Relaxed crystal structures

KOCN (R3m), relaxed in B3LYP:
{"group": "R3m", "cell": {"a": 4.215, "c": 16.108}, "sites": [["K", "3a", 0, 0, 0], ["C", "3a", 0, 0, 0.4971], ["N", "3a", 0, 0, 0.4239], ["O", "3a", 0, 0, 0.5727]]}

KOCN (R3m), relaxed in LDA:
{"group": "R3m", "cell": {"a": 3.974, "c": 15.755}, "sites": [["K", "3a", 0, 0, 0], ["C", "3a", 0, 0, 0.4986], ["N", "3a", 0, 0, 0.4233], ["O", "3a", 0, 0, 0.5757]]}

KOCN (R-3m), relaxed in r2SCAN:
{"group": "R-3m", "cell": {"a": 4.15, "c": 31.785}, "sites": [["K", "3a", 0, 0, 0], ["K", "3b", 0, 0, 0.5], ["O", "6c", 0, 0, 0.2085], ["C", "6c", 0, 0, 0.2472], ["N", "6c", 0, 0, 0.2843]]}

KY(CN2)2 (R-3m), relaxed in r2SCAN:
{"group": "R-3m", "cell": {"a": 3.71, "c": 31.971}, "sites": [["K", "3a", 0, 0, 0], ["Y", "3b", 0, 0, 0.5], ["N", "6c", 0, 0, 0.2013], ["C", "6c", 0, 0, 0.2417], ["N", "6c", 0, 0, 0.2787]]}

KC2N2I (C2/m), relaxed in r2SCAN:
{"group": "C2/m", "cell": {"a": 7.396, "b": 4.529, "c": 9.032, "beta": 92.9}, "sites": [["K", "2d", 0, 0.5, 0.5], ["I", "2a", 0, 0, 0], ["C", "4i", 0.8839, 0, 0.2286], ["N", "4i", 0.8279, 0, 0.3468]]}

KOCN (P-3m1), relaxed in r2SCAN:
{"group": "P-3m1", "cell": {"a": 4.145, "c": 10.617}, "sites": [["K", "1a", 0, 0, 0], ["K", "1b", 0, 0, 0.5], ["N", "2d", "1/3", "2/3", 0.1472], ["C", "2d", "1/3", "2/3", 0.2585], ["O", "2d", "1/3", "2/3", 0.3741]]}
